Relaxed structures: Pna21 MgSiN2(010) on Pnna GeAsSe(001)

2 cells of MgSiN2(010) on 1 of GeAsSe(001), with [001] along [100]; the film is strained by +2.4% and −3.2% in the plane and +0.8% along its normal. The learned potential PET-MAD placed the film on the substrate, for up to three pairs of terminations. DFT then relaxed up to 6 Å on each side of the interface, with the rest of the substrate held and the rest of the film rigid, and the same atoms of each slab alone.

The interface (16 As, 16 Ge, 24 Mg, 48 N, 16 Se and 24 Si atoms), relaxed in r2SCAN+rVV10:
144
Lattice="5.0911 0 0 0 10.1889 0 0 0 56" pbc="T T F"
Se 4.739 1.583 7.23
Se 2.9 8.609 7.228
As 2.148 4.232 7.506
As 0.402 5.965 7.505
Ge 3.823 0 8.712
Ge 1.03 2.556 8.904
Ge 1.521 7.64 8.906
Ge 3.821 5.096 9.109
As 2.145 0.879 10.305
As 0.406 9.315 10.31
Se 4.718 3.491 10.584
Se 2.925 6.698 10.584
Se 2.181 3.502 13.207
Se 0.365 6.687 13.207
As 4.691 0.873 13.442
As 2.945 9.316 13.442
Ge 1.273 5.094 14.693
Ge 3.595 2.547 14.868
Ge 4.041 7.642 14.868
Ge 1.273 0 15.044
As 4.691 4.222 16.295
As 2.945 5.967 16.295
Se 2.181 1.592 16.53
Se 0.365 8.597 16.53
Se 4.726 1.592 19.129
Se 2.91 8.597 19.129
As 2.146 4.222 19.364
As 0.4 5.967 19.364
Ge 3.818 0 20.614
Ge 1.05 2.547 20.79
Ge 1.496 7.642 20.79
Ge 3.818 5.094 20.966
As 2.146 0.873 22.216
As 0.4 9.316 22.216
Se 4.726 3.502 22.451
Se 2.91 6.687 22.451
Se 2.221 3.51 25.036
Se 0.369 6.698 24.994
As 4.752 0.877 25.394
As 2.981 9.372 25.361
Ge 1.331 5.145 26.483
Ge 3.601 2.57 26.732
Ge 4.1 7.662 26.706
Ge 1.348 0.045 27.007
As 4.723 4.281 28.023
As 2.977 6 28.123
Se 0.639 8.386 28.327
Se 2.083 1.798 28.436
N 2.622 4.009 30.547
N 2.602 9.141 30.522
Mg 4.674 3.941 30.721
Mg 4.622 9.109 30.669
Si 2.052 0.425 30.982
N 0.406 0.772 30.968
Si 2.06 5.488 30.992
N 0.42 5.83 30.96
N 2.953 6.353 32.147
N 2.947 1.26 32.168
Mg 2.149 3.102 32.324
Si 4.696 6.477 32.338
Mg 2.144 8.205 32.278
Si 4.689 1.378 32.359
N 0.037 8.14 32.519
N 0.045 3.037 32.554
N 0.038 0.486 33.794
N 0.04 5.591 33.785
Mg 2.163 0.585 34.008
Si 4.663 3.923 33.977
Mg 2.167 5.7 34.002
Si 4.661 9.005 33.962
N 2.92 3.79 34.17
N 2.917 8.867 34.158
N 0.376 3.325 35.401
N 0.375 8.415 35.393
Mg 4.704 1.416 35.597
Si 2.118 3.197 35.594
Mg 4.704 6.511 35.596
Si 2.118 8.29 35.589
N 2.587 1.534 35.8
N 2.587 6.628 35.8
N 2.586 4.08 37.027
N 2.586 9.174 37.027
Si 2.117 0.645 37.227
Mg 4.708 3.955 37.234
Si 2.117 5.74 37.227
Mg 4.708 9.05 37.234
N 0.374 0.772 37.424
N 0.374 5.867 37.424
N 2.92 1.237 38.654
N 2.92 6.331 38.654
Si 4.663 1.363 38.849
Mg 2.159 3.148 38.841
Si 4.663 6.458 38.849
Mg 2.159 8.242 38.841
N 0.041 3.023 39.048
N 0.041 8.117 39.048
N 0.041 0.476 40.276
N 0.041 5.57 40.276
Mg 2.159 0.601 40.484
Si 4.662 3.911 40.476
Mg 2.159 5.696 40.484
Si 4.662 9.005 40.476
N 2.918 3.783 40.67
N 2.918 8.878 40.67
N 0.373 3.319 41.901
N 0.373 8.414 41.901
Mg 4.707 1.408 42.089
Si 2.115 3.193 42.096
Mg 4.707 6.502 42.089
Si 2.115 8.287 42.096
N 2.587 1.534 42.297
N 2.587 6.628 42.297
N 2.586 4.08 43.524
N 2.586 9.174 43.524
Si 2.117 0.645 43.724
Mg 4.708 3.955 43.732
Si 2.117 5.74 43.724
Mg 4.708 9.05 43.732
N 0.377 0.772 43.925
N 0.377 5.866 43.925
N 2.921 1.227 45.154
N 2.921 6.322 45.154
Si 4.662 1.364 45.349
Mg 2.164 3.136 45.3
Si 4.662 6.459 45.349
Mg 2.164 8.231 45.3
N 0.042 3.031 45.53
N 0.042 8.126 45.53
N 0.036 0.491 46.785
N 0.036 5.585 46.785
Mg 2.148 0.553 47.024
Si 4.691 3.924 46.964
Mg 2.148 5.648 47.024
Si 4.691 9.018 46.964
N 2.947 3.805 47.143
N 2.947 8.899 47.143
Si 2.046 2.935 48.289
Si 2.046 8.03 48.289
N 0.411 3.298 48.353
N 0.411 8.393 48.353
Mg 4.637 1.445 48.615
Mg 4.637 6.539 48.615
N 2.617 1.495 48.796
N 2.617 6.589 48.796

The strained slab of Pna21 MgSiN2(010) alone (24 Mg, 48 N and 24 Si atoms), relaxed in r2SCAN+rVV10:
96
Lattice="5.0911 0 0 0 10.1889 0 0 0 32" pbc="T T F"
N 2.627 4.048 6.856
N 2.627 9.143 6.856
Mg 4.649 3.995 7.033
Mg 4.648 9.09 7.033
N 0.416 0.755 7.302
N 0.417 5.849 7.302
Si 2.052 0.397 7.362
Si 2.053 5.492 7.362
N 2.954 1.269 8.508
N 2.954 6.364 8.508
Mg 2.158 3.113 8.628
Mg 2.158 8.207 8.628
Si 4.698 1.385 8.688
Si 4.698 6.479 8.688
N 0.049 3.049 8.868
N 0.048 8.143 8.868
N 0.047 0.498 10.129
N 0.047 5.592 10.129
Si 4.67 3.922 10.306
Si 4.67 9.017 10.306
Mg 2.171 0.602 10.351
Mg 2.171 5.696 10.351
N 2.927 3.788 10.5
N 2.927 8.882 10.5
N 0.384 3.328 11.733
N 0.384 8.423 11.733
Mg 4.711 1.423 11.936
Si 2.126 3.203 11.928
Mg 4.711 6.517 11.936
Si 2.126 8.298 11.928
N 2.595 1.541 12.137
N 2.595 6.635 12.137
N 2.594 4.086 13.364
N 2.594 9.181 13.364
Si 2.125 0.652 13.564
Mg 4.716 3.962 13.572
Si 2.125 5.747 13.564
Mg 4.716 9.056 13.572
N 0.382 0.779 13.762
N 0.382 5.873 13.762
N 2.928 1.244 14.991
N 2.928 6.338 14.991
Si 4.671 1.37 15.186
Mg 2.167 3.155 15.178
Si 4.671 6.465 15.186
Mg 2.167 8.249 15.178
N 0.049 3.03 15.386
N 0.049 8.124 15.386
N 0.049 0.483 16.614
N 0.049 5.577 16.614
Mg 2.167 0.608 16.822
Si 4.67 3.918 16.814
Mg 2.167 5.702 16.822
Si 4.67 9.012 16.814
N 2.926 3.79 17.007
N 2.926 8.885 17.007
N 0.381 3.326 18.239
N 0.381 8.42 18.239
Mg 4.715 1.415 18.427
Si 2.123 3.2 18.434
Mg 4.715 6.509 18.427
Si 2.123 8.294 18.434
N 2.595 1.541 18.635
N 2.595 6.635 18.635
N 2.594 4.086 19.862
N 2.594 9.181 19.862
Si 2.125 0.652 20.062
Mg 4.716 3.962 20.07
Si 2.125 5.747 20.062
Mg 4.716 9.056 20.07
N 0.385 0.779 20.262
N 0.385 5.873 20.262
N 2.929 1.234 21.492
N 2.929 6.329 21.492
Mg 2.172 3.143 21.638
Mg 2.172 8.238 21.638
Si 4.67 1.371 21.686
Si 4.67 6.465 21.686
N 0.05 3.038 21.867
N 0.05 8.133 21.867
N 0.044 0.498 23.123
N 0.044 5.592 23.123
Si 4.699 3.93 23.301
Si 4.699 9.025 23.301
Mg 2.156 0.56 23.361
Mg 2.156 5.655 23.361
N 2.955 3.811 23.481
N 2.955 8.906 23.481
Si 2.054 2.942 24.626
Si 2.054 8.036 24.626
N 0.419 3.305 24.69
N 0.419 8.399 24.69
Mg 4.645 1.452 24.952
Mg 4.645 6.546 24.952
N 2.625 1.502 25.133
N 2.625 6.596 25.133

The interface (16 As, 16 Ge, 24 Mg, 48 N, 16 Se and 24 Si atoms), relaxed in r2SCAN+rVV10:
144
Lattice="5.0911 0 0 0 10.1889 0 0 0 56" pbc="T T F"
Se 4.739 1.583 7.27
Se 2.9 8.609 7.267
As 2.148 4.232 7.545
As 0.402 5.965 7.544
Ge 3.823 0 8.752
Ge 1.03 2.556 8.944
Ge 1.521 7.64 8.945
Ge 3.821 5.096 9.148
As 2.145 0.879 10.344
As 0.406 9.315 10.349
Se 4.718 3.491 10.623
Se 2.925 6.698 10.623
Se 2.181 3.502 13.246
Se 0.365 6.687 13.246
As 4.691 0.873 13.481
As 2.945 9.316 13.481
Ge 1.273 5.094 14.732
Ge 3.595 2.547 14.908
Ge 4.041 7.642 14.908
Ge 1.273 0 15.083
As 4.691 4.222 16.334
As 2.945 5.967 16.334
Se 2.181 1.592 16.569
Se 0.365 8.597 16.569
Se 4.726 1.592 19.168
Se 2.91 8.597 19.168
As 2.146 4.222 19.403
As 0.4 5.967 19.403
Ge 3.818 0 20.654
Ge 1.05 2.547 20.829
Ge 1.496 7.642 20.829
Ge 3.818 5.094 21.005
As 2.146 0.873 22.256
As 0.4 9.316 22.256
Se 4.726 3.502 22.491
Se 2.91 6.687 22.491
Se 2.231 3.535 25.026
Se 0.349 6.749 25.103
As 4.648 0.817 25.403
As 2.887 9.301 25.413
Ge 1.268 5.095 26.518
Ge 3.582 2.569 26.732
Ge 4.039 7.66 26.819
Ge 1.229 10.179 27.016
As 4.702 4.215 28.146
As 2.943 5.928 28.117
Se 1.929 1.841 28.323
Se 0.499 8.448 28.486
N 2.725 3.981 30.547
N 2.727 8.995 30.542
Mg 1.976 0.668 30.714
Mg 1.974 5.871 30.702
N 5.007 0.612 30.93
N 5.026 5.729 30.942
Si 4.307 9.264 30.918
Si 4.3 4.204 30.971
N 4.991 3.165 32.127
N 5.003 8.265 32.132
Si 4.504 1.499 32.322
Mg 1.972 3.285 32.304
Si 4.511 6.615 32.344
Mg 1.986 8.382 32.326
N 2.765 1.392 32.534
N 2.776 6.489 32.549
N 0.219 0.936 33.77
N 0.223 6.024 33.777
Si 1.964 0.796 33.959
Mg 4.553 4.105 33.978
Si 1.968 5.886 33.964
Mg 4.555 9.207 33.971
N 2.428 4.216 34.154
N 2.43 9.317 34.16
N 2.435 1.675 35.395
N 2.436 6.769 35.398
Mg 4.553 1.559 35.6
Si 1.968 3.339 35.591
Mg 4.553 6.655 35.603
Si 1.968 8.435 35.592
N 0.224 3.469 35.791
N 0.224 8.563 35.791
N 2.77 3.933 37.021
N 2.77 9.028 37.021
Mg 2.009 0.75 37.208
Si 4.513 4.06 37.216
Mg 2.009 5.844 37.208
Si 4.513 9.155 37.216
N 4.982 0.625 37.415
N 4.982 5.719 37.415
N 4.982 3.172 38.644
N 4.982 8.267 38.644
Si 4.512 1.513 38.843
Si 4.512 6.607 38.843
Mg 2.009 3.298 38.851
Mg 2.009 8.392 38.851
N 2.768 1.386 39.037
N 2.768 6.48 39.037
N 0.223 0.921 40.268
N 0.223 6.016 40.268
Si 1.965 0.795 40.464
Mg 4.557 4.105 40.456
Si 1.965 5.889 40.464
Mg 4.557 9.199 40.456
N 2.437 4.231 40.664
N 2.437 9.325 40.664
N 2.436 1.682 41.891
N 2.436 6.776 41.891
Mg 4.558 1.557 42.099
Si 1.967 3.342 42.092
Mg 4.558 6.652 42.099
Si 1.967 8.436 42.092
N 0.224 3.469 42.289
N 0.224 8.563 42.289
N 2.77 3.933 43.518
N 2.77 9.028 43.518
Mg 2.009 0.75 43.706
Si 4.513 4.06 43.713
Mg 2.009 5.844 43.706
Si 4.513 9.155 43.713
N 4.979 0.629 43.913
N 4.979 5.723 43.913
N 4.973 3.178 45.146
N 4.973 8.272 45.146
Si 4.511 1.512 45.344
Mg 2.006 3.292 45.317
Si 4.511 6.606 45.344
Mg 2.006 8.386 45.317
N 2.766 1.374 45.528
N 2.766 6.468 45.528
N 0.223 0.913 46.77
N 0.223 6.008 46.77
Si 1.962 0.793 46.966
Mg 4.517 4.114 46.983
Si 1.962 5.888 46.966
Mg 4.517 9.209 46.983
N 2.449 4.232 47.151
N 2.449 9.326 47.151
Si 1.728 3.191 48.291
Si 1.728 8.285 48.291
N 2.475 1.684 48.363
N 2.475 6.779 48.363
Mg 4.506 1.599 48.615
Mg 4.506 6.693 48.615
N 0.185 3.453 48.756
N 0.185 8.548 48.756

The strained slab of Pna21 MgSiN2(010) alone (24 Mg, 48 N and 24 Si atoms), relaxed in r2SCAN+rVV10:
96
Lattice="5.0911 0 0 0 10.1889 0 0 0 32" pbc="T T F"
N 2.737 3.96 6.876
N 2.737 9.055 6.876
Mg 1.967 0.722 7.025
Mg 1.966 5.816 7.025
N 5.028 0.634 7.283
Si 4.279 4.222 7.349
N 5.028 5.728 7.283
Si 4.279 9.316 7.349
N 4.997 3.182 8.495
N 4.997 8.276 8.495
Mg 1.979 8.391 8.65
Si 4.512 1.522 8.681
Mg 1.978 3.297 8.65
Si 4.512 6.617 8.681
N 2.771 1.4 8.875
N 2.771 6.494 8.874
N 0.223 0.941 10.121
N 0.223 6.035 10.121
Si 1.969 0.803 10.302
Mg 4.556 4.12 10.334
Si 1.969 5.898 10.301
Mg 4.556 9.214 10.334
N 2.432 4.229 10.499
N 2.432 9.323 10.499
N 2.441 1.683 11.737
N 2.441 6.778 11.737
Mg 4.558 1.569 11.949
Si 1.974 3.349 11.935
Mg 4.558 6.663 11.949
Si 1.974 8.443 11.935
N 0.231 3.476 12.136
N 0.231 8.57 12.136
N 2.776 3.941 13.366
N 2.776 9.035 13.366
Mg 2.015 0.757 13.553
Si 4.519 4.067 13.56
Mg 2.015 5.852 13.553
Si 4.519 9.162 13.56
N 4.988 0.632 13.76
N 4.988 5.726 13.76
N 4.988 3.18 14.988
N 4.988 8.274 14.988
Si 4.518 1.52 15.188
Mg 2.015 3.305 15.196
Si 4.518 6.614 15.188
Mg 2.015 8.399 15.196
N 2.775 1.393 15.381
N 2.775 6.487 15.381
N 0.229 0.928 16.613
N 0.229 6.023 16.613
Si 1.972 0.802 16.808
Mg 4.563 4.112 16.801
Si 1.972 5.897 16.808
Mg 4.563 9.206 16.801
N 2.444 4.238 17.009
N 2.444 9.332 17.009
N 2.442 1.689 18.236
N 2.442 6.783 18.236
Mg 4.564 1.565 18.444
Si 1.973 3.349 18.436
Mg 4.564 6.659 18.444
Si 1.973 8.444 18.436
N 0.231 3.476 18.634
N 0.231 8.57 18.634
N 2.776 3.941 19.863
N 2.776 9.035 19.863
Mg 2.015 0.757 20.05
Si 4.519 4.067 20.058
Mg 2.015 5.852 20.05
Si 4.519 9.162 20.058
N 4.985 0.636 20.258
N 4.985 5.73 20.258
N 4.979 3.185 21.491
N 4.979 8.279 21.491
Si 4.518 1.519 21.689
Mg 2.012 3.299 21.662
Si 4.518 6.614 21.689
Mg 2.012 8.393 21.662
N 2.772 1.381 21.872
N 2.772 6.475 21.872
N 0.229 0.92 23.115
N 0.229 6.015 23.115
Si 1.968 0.801 23.311
Mg 4.523 4.122 23.328
Si 1.968 5.895 23.311
Mg 4.523 9.216 23.328
N 2.455 4.239 23.496
N 2.455 9.333 23.496
Si 1.734 3.198 24.635
Si 1.734 8.292 24.635
N 2.482 1.691 24.707
N 2.482 6.786 24.707
Mg 4.512 1.606 24.96
Mg 4.512 6.701 24.96
N 0.192 3.461 25.101
N 0.192 8.555 25.101
